Relaxed crystal structures

Cs3Fe2Cl9 (P63/mmc), relaxed in r2SCAN+rVV10:
{"group": "P6_3/mmc", "cell": {"a": 7.191, "c": 17.609}, "sites": [["Cs", "2b", 0, 0, 0.25], ["Cs", "4f", "1/3", "2/3", 0.0837], ["Fe", "4f", "1/3", "2/3", 0.6534], ["Cl", "6h", 0.5155, 0.031, 0.25], ["Cl", "12k", 0.1748, 0.3496, 0.5887]]}

Cs2FeCl6 (I4/mmm), relaxed in r2SCAN+rVV10:
{"group": "I4/mmm", "cell": {"a": 7.049, "c": 10.216}, "sites": [["Cs", "4d", 0, 0.5, 0.25], ["Fe", "2a", 0, 0, 0], ["Cl", "8h", 0.2303, 0.2303, 0], ["Cl", "4e", 0, 0, 0.233]]}

FeAlCl6 (R3), relaxed in r2SCAN+rVV10:
{"group": "R3", "cell": {"a": 5.993, "c": 17.341}, "sites": [["Fe", "3a", 0, 0, 0.3333], ["Al", "3a", 0, 0, 0.6663], ["Cl", "9b", 0.648, 1.0084, 0.077], ["Cl", "9b", 0.3607, 1.0073, 0.9224]]}

FeAl2Cl8 (C2/m), relaxed in r2SCAN+rVV10:
{"group": "C2/m", "cell": {"a": 12.531, "b": 7.513, "c": 5.878, "beta": 86.42}, "sites": [["Fe", "2a", 0, 0, 0], ["Al", "4i", 0.1753, 0, 0.3708], ["Cl", "8j", 0.0858, 0.2213, 0.2398], ["Cl", "4i", 0.1659, 0, 0.7416], ["Cl", "4i", 0.3378, 0, 0.2646]]}

BaFe2Cl8 (I-4), relaxed in r2SCAN+rVV10:
{"group": "I-4", "cell": {"a": 6.56, "c": 14.754}, "sites": [["Ba", "2b", 0, 0, 0.5], ["Fe", "2a", 0, 0, 0], ["Fe", "2c", 0, 0.5, 0.25], ["Cl", "8g", 0.2476, 0.1328, 0.0822], ["Cl", "8g", 0.8545, 0.7427, 0.3305]]}

Fe2HfCl10 (C2/m), relaxed in r2SCAN+rVV10:
{"group": "C2/m", "cell": {"a": 6.038, "b": 17.836, "c": 6.079, "beta": 107.11}, "sites": [["Hf", "2a", 0, 0, 0], ["Fe", "4g", 0, 0.2013, 0], ["Cl", "4i", 0.7502, 0, 0.2365], ["Cl", "8j", 0.2266, 0.104, 0.239], ["Cl", "8j", 0.7494, 0.2076, 0.2348]]}

FeHfCl6 (R-3), relaxed in r2SCAN+rVV10:
{"group": "R-3", "cell": {"a": 6.124, "c": 16.88}, "sites": [["Hf", "3a", 0, 0, 0], ["Fe", "3b", 0, 0, 0.5], ["Cl", "18f", 0.0075, 0.3319, 0.0833]]}

BeFeCl4 (Cmcm), relaxed in r2SCAN+rVV10:
{"group": "Cmcm", "cell": {"a": 6.764, "b": 9.531, "c": 7.367}, "sites": [["Fe", "4a", 0, 0, 0], ["Be", "4c", 0, 0.3544, 0.25], ["Cl", "8f", 0, 0.2499, 0.0166], ["Cl", "8g", 0.2468, 0.4875, 0.25]]}
